Relaxed surfaces of TaCu5Ba4Sm2O14 (P4/mbm)

Miller indices refer to the conventional cell with roughly a = 5.5 Å, c = 24.0 Å. A slab's termination, or an adsorbate's site, needn't be the most stable one. Unless it was free, the lattice is the bulk crystal's, which may come from another functional.

A (100) slab (16 Ba, 20 Cu, 56 O, 8 Sm and 4 Ta atoms), relaxed in r2SCAN:
104
Lattice="5.5123 0 0 0 24.0086 0 0 0 26.8211" pbc="T T F"
O 1.106 0 8.223
O 4.362 4.557 8.174
O 1.118 7.752 8.249
O 1.118 16.256 8.249
O 4.362 19.452 8.174
Ba 0.02 2.348 9.022
Ba 0.02 21.661 9.022
O 2.925 1.897 9.201
O 2.925 22.112 9.201
Ta 2.567 0 9.332
Cu 2.997 4.346 9.332
Sm 0.025 6.099 9.309
Ba 5.467 9.79 9.271
Ba 5.467 14.218 9.271
Sm 0.025 17.91 9.309
Cu 2.997 19.663 9.332
Cu 2.533 7.972 9.379
Cu 2.718 12.004 9.404
Cu 2.533 16.037 9.379
O 2.726 10.211 9.5
O 2.726 13.798 9.5
O 4.504 0 10.304
O 1.39 4.539 10.382
O 4.148 7.608 10.417
O 4.148 16.401 10.417
O 1.39 19.469 10.382
O 4.138 4.585 10.863
O 1.386 7.552 10.896
O 1.386 16.456 10.896
O 4.138 19.423 10.863
O 1.73 0 10.995
Ta 5.427 0 11.981
O 0.066 1.965 11.993
Ba 2.795 2.383 12.018
Cu 0.083 4.339 12.032
Sm 2.76 6.061 12.023
Cu 5.423 7.776 12.045
O 5.446 10.21 11.959
Cu 5.441 12.004 11.975
O 5.446 13.799 11.959
Cu 5.423 16.233 12.045
Sm 2.76 17.948 12.023
Cu 0.083 19.67 12.032
Ba 2.795 21.625 12.018
O 0.066 22.043 11.993
Ba 2.681 9.761 12.093
Ba 2.681 14.248 12.093
O 3.879 0 13.126
O 1.541 4.547 13.299
O 3.952 7.594 13.289
O 3.952 16.414 13.289
O 1.541 19.462 13.299
O 4.297 4.547 13.524
O 1.196 7.595 13.534
O 1.196 16.414 13.534
O 4.297 19.461 13.524
O 1.123 0 13.697
Ba 5.437 9.761 14.73
Ba 5.437 14.248 14.73
Ta 2.67 0 14.842
O 2.822 1.965 14.83
Ba 0.038 2.383 14.804
Cu 2.839 4.339 14.79
Sm 0.003 6.061 14.8
Cu 2.666 7.776 14.778
Cu 2.685 12.004 14.847
Cu 2.666 16.233 14.778
Sm 0.003 17.947 14.8
Cu 2.839 19.67 14.79
Ba 0.038 21.625 14.804
O 2.822 22.043 14.83
O 2.69 10.21 14.864
O 2.69 13.799 14.864
O 4.486 0 15.827
O 4.141 7.553 15.927
O 4.141 16.456 15.927
O 1.382 4.586 15.959
O 1.382 19.422 15.959
O 4.146 4.539 16.441
O 1.391 7.608 16.406
O 1.391 16.401 16.406
O 4.146 19.469 16.441
O 1.748 0 16.519
O 5.482 10.211 17.323
O 5.482 13.798 17.323
Cu 5.289 7.972 17.444
Cu 5.474 12.004 17.419
Cu 5.289 16.037 17.444
Ta 5.324 0 17.49
Cu 0.241 4.345 17.491
Sm 2.78 6.098 17.513
Sm 2.78 17.91 17.513
Cu 0.241 19.664 17.491
O 0.169 1.897 17.621
Ba 2.711 9.79 17.552
Ba 2.711 14.219 17.552
O 0.169 22.111 17.621
Ba 2.777 2.347 17.8
Ba 2.777 21.661 17.8
O 3.863 0 18.6
O 1.605 4.556 18.649
O 3.873 7.752 18.574
O 3.873 16.257 18.574
O 1.605 19.452 18.649

A (100) slab (16 Ba, 20 Cu, 56 O, 8 Sm and 4 Ta atoms, net moment 1.8 μB), relaxed in r2SCAN with the first 42 atoms held:
104
Lattice="5.5123 0 0 0 24.0086 0 0 0 26.5499" pbc="T T F"
Ta 2.756 0 12.038
O 2.756 1.97 12.038
Ba 0 2.419 12.038
Cu 2.756 4.438 12.038
Sm 0 6.083 12.038
Cu 2.756 7.75 12.038
Ba 0 9.729 12.038
O 2.756 10.209 12.038
Cu 2.756 12.004 12.038
O 2.756 13.8 12.038
Ba 0 14.28 12.038
Cu 2.756 16.259 12.038
Sm 0 17.926 12.038
Cu 2.756 19.57 12.038
Ba 0 21.589 12.038
O 2.756 22.039 12.038
O 4.412 0 13.138
O 1.375 4.598 13.412
O 4.131 4.598 13.419
O 1.38 7.572 13.417
O 4.136 7.572 13.414
O 1.38 16.436 13.417
O 4.136 16.436 13.414
O 1.375 19.411 13.412
O 4.131 19.411 13.419
O 1.656 0 13.694
Ta 0 0 14.794
O 0 1.97 14.794
Ba 2.756 2.419 14.794
Cu 0 4.438 14.794
Sm 2.756 6.083 14.794
Cu 0 7.75 14.794
Ba 2.756 9.729 14.794
O 0 10.209 14.794
Cu 0 12.004 14.794
O 0 13.8 14.794
Ba 2.756 14.28 14.794
Cu 0 16.259 14.794
Sm 2.756 17.926 14.794
Cu 0 19.57 14.794
Ba 2.756 21.589 14.794
O 0 22.039 14.794
O 1.26 4.464 8.148
O 4.211 4.469 8.14
O 1.26 19.544 8.148
O 4.211 19.539 8.14
O 1.308 7.686 8.174
O 4.172 7.666 8.192
O 1.308 16.322 8.174
O 4.172 16.342 8.192
O 1.531 0 8.28
Ba 2.699 2.338 8.884
Ba 2.699 21.671 8.884
Sm 2.722 6.049 9.031
Sm 2.722 17.959 9.031
Ba 2.757 9.589 9.104
Ba 2.757 14.42 9.104
Cu 0.004 12.004 9.319
O 5.295 1.89 9.394
Cu 5.487 4.422 9.383
Cu 5.504 7.702 9.373
Cu 5.504 16.307 9.373
Cu 5.487 19.587 9.383
O 5.295 22.119 9.394
Ta 0.112 0 9.453
O 0.005 10.307 9.516
O 0.005 13.702 9.516
O 3.657 0 10.329
O 1.329 4.61 10.701
O 4.132 4.683 10.696
O 1.356 7.584 10.711
O 4.185 7.641 10.741
O 1.356 16.424 10.711
O 4.185 16.367 10.741
O 4.132 19.326 10.696
O 1.329 19.399 10.701
O 0.969 0 11.119
O 3.781 0 15.894
O 1.353 4.597 16.231
O 1.323 7.611 16.226
O 4.186 7.602 16.223
O 1.323 16.398 16.226
O 4.186 16.407 16.223
O 1.353 19.412 16.231
O 4.167 4.571 16.252
O 4.167 19.437 16.252
O 1.019 0 16.482
Sm 0 6.073 17.27
Sm 0 17.935 17.27
Ba 0.001 9.787 17.354
O 2.758 10.219 17.397
O 2.758 13.79 17.397
Ba 0.001 14.221 17.354
Cu 2.757 12.004 17.469
Ta 2.91 0 17.584
Ba 5.51 2.252 17.595
Cu 2.753 5.024 17.624
Cu 2.755 7.444 17.632
Cu 2.755 16.564 17.632
Cu 2.753 18.984 17.624
Ba 5.51 21.757 17.595
O 2.466 1.816 17.922
O 2.466 22.193 17.922
O 4.492 0 18.545

A (001) slab (8 Ba, 10 Cu, 28 O, 4 Sm and 2 Ta atoms, net moment 0.5 μB), relaxed in r2SCAN with the first 30 atoms held:
52
Lattice="5.5123 0 0 0 5.5123 0 0 0 37.8299" pbc="T T F"
Ba 2.756 0 12.451
Ba 0 2.756 12.451
Cu 0 0 14.43
Cu 2.756 2.756 14.43
O 1.38 1.376 14.608
O 4.136 1.38 14.608
O 1.376 4.132 14.608
O 4.132 4.136 14.608
Sm 2.756 0 16.097
Sm 0 2.756 16.097
O 1.375 1.381 17.582
O 4.131 1.375 17.582
O 1.381 4.138 17.582
O 4.138 4.131 17.582
Cu 0 0 17.742
Cu 2.756 2.756 17.742
Ba 2.756 0 19.76
Ba 0 2.756 19.76
O 0 0 20.21
O 2.756 2.756 20.21
Ta 0 0 22.18
O 1.656 1.1 22.18
O 4.412 1.656 22.18
Ta 2.756 2.756 22.18
O 1.1 3.856 22.18
O 3.856 4.412 22.18
O 0 0 24.149
O 2.756 2.756 24.149
Ba 2.756 0 24.599
Ba 0 2.756 24.599
Ba 2.756 0 7.917
Ba 0 2.756 7.917
O 0 0 8.122
O 2.756 2.756 8.122
Cu 0 0 9.955
Cu 2.756 2.756 9.955
O 0 0 11.717
O 2.756 2.756 11.717
Cu 0 0 26.571
Cu 2.756 2.756 26.571
O 1.373 1.383 26.724
O 4.129 1.373 26.724
O 1.383 4.139 26.724
O 4.139 4.129 26.724
Sm 2.756 0 28.34
Sm 0 2.756 28.34
O 1.379 1.377 29.66
O 4.135 1.379 29.66
O 1.377 4.133 29.66
O 4.133 4.135 29.66
Cu 0 0 29.95
Cu 2.756 2.756 29.95

A (101) slab (16 Ba, 20 Cu, 56 O, 8 Sm and 4 Ta atoms), relaxed in r2SCAN with the first 46 atoms held:
104
Lattice="5.5123 0 0 0 24.6332 0 0 0 28.5961" pbc="T T F"
Cu 0 5.086 12.003
Ba 2.756 7.015 12.446
Ba 0 19.191 12.414
O 2.756 19.63 12.514
O 1.381 1.707 12.637
O 4.138 1.705 12.644
O 0 7.483 12.553
O 1.38 13.86 12.605
O 4.136 13.861 12.602
Cu 0 9.233 12.955
Ta 2.756 21.549 12.955
O 1.376 4.604 13.308
O 4.132 4.605 13.305
O 1.375 16.761 13.266
O 4.131 16.759 13.272
O 0 10.983 13.357
O 2.756 23.469 13.396
Ba 2.756 11.451 13.464
Ba 0 23.908 13.496
Cu 2.756 1.242 13.948
Cu 0 13.379 13.907
O 4.412 21.303 14.027
Sm 0 2.845 14.316
Sm 2.756 15.004 14.28
Cu 0 16.607 14.648
O 1.656 21.179 14.569
Cu 2.756 4.47 14.689
Ba 0 6.398 15.132
Ba 2.756 18.575 15.1
O 2.756 6.866 15.239
O 0 19.013 15.2
O 1.375 1.09 15.324
O 4.131 1.088 15.33
O 1.376 13.244 15.292
O 4.132 13.244 15.288
Cu 2.756 8.616 15.641
Ta 0 20.933 15.641
O 1.38 3.988 15.994
O 4.136 3.988 15.991
O 2.756 10.366 16.043
O 1.381 16.144 15.952
O 4.138 16.142 15.959
O 0 22.852 16.082
Ba 0 10.834 16.15
Ba 2.756 23.291 16.183
Cu 2.756 12.762 16.593
O 4.681 16.523 7.838
Cu 0.141 15.143 8.645
Sm 2.889 16.104 9.167
Cu 0.099 17.475 9.175
O 1.711 22.4 9.321
O 5.277 20.432 9.635
Ba 2.775 19.982 9.695
Ba 0.029 7.284 9.837
O 1.359 14.452 9.887
O 4.142 14.458 10.019
O 2.729 8.213 10.054
O 4.045 2.202 10.152
Ta 0.187 22.175 10.321
Cu 2.742 9.919 10.359
O 1.466 17.533 10.479
O 4.129 17.394 10.637
O 5.374 24.039 10.632
Ba 2.802 24.559 10.659
O 1.314 5.244 10.775
O 4.187 5.394 10.826
O 2.752 11.613 10.849
Ba 5.504 12.142 10.771
Cu 2.749 13.901 11.198
Cu 5.41 1.81 11.281
O 3.758 21.925 11.317
Sm 2.874 3.625 11.516
Sm 0 15.618 11.66
O 1.012 21.722 11.948
Cu 2.761 17.296 11.977
Cu 0.005 0.553 16.619
O 3.768 20.76 16.647
Sm 2.756 2.231 16.936
Sm 0.117 14.224 17.079
Cu 2.653 16.04 17.316
O 1.001 20.557 17.28
Cu 5.505 3.948 17.398
O 5.507 6.236 17.747
Ba 2.748 5.706 17.826
O 1.431 12.455 17.77
O 4.07 12.604 17.821
Ba 0.046 17.924 17.937
O 1.373 0.455 17.959
O 2.618 18.443 17.963
O 4.222 0.316 18.117
Cu 5.498 7.93 18.238
Ta 2.943 20.307 18.275
O 1.288 15.648 18.444
O 5.487 9.636 18.542
O 1.386 3.39 18.578
O 4.115 3.396 18.709
Ba 2.785 10.565 18.759
Ba 0.018 22.5 18.901
O 2.522 22.052 18.959
O 4.466 20.083 19.276
Cu 2.855 0.373 19.421
Sm 0.133 1.744 19.429
Cu 2.897 2.705 19.951
O 1.924 1.324 20.758
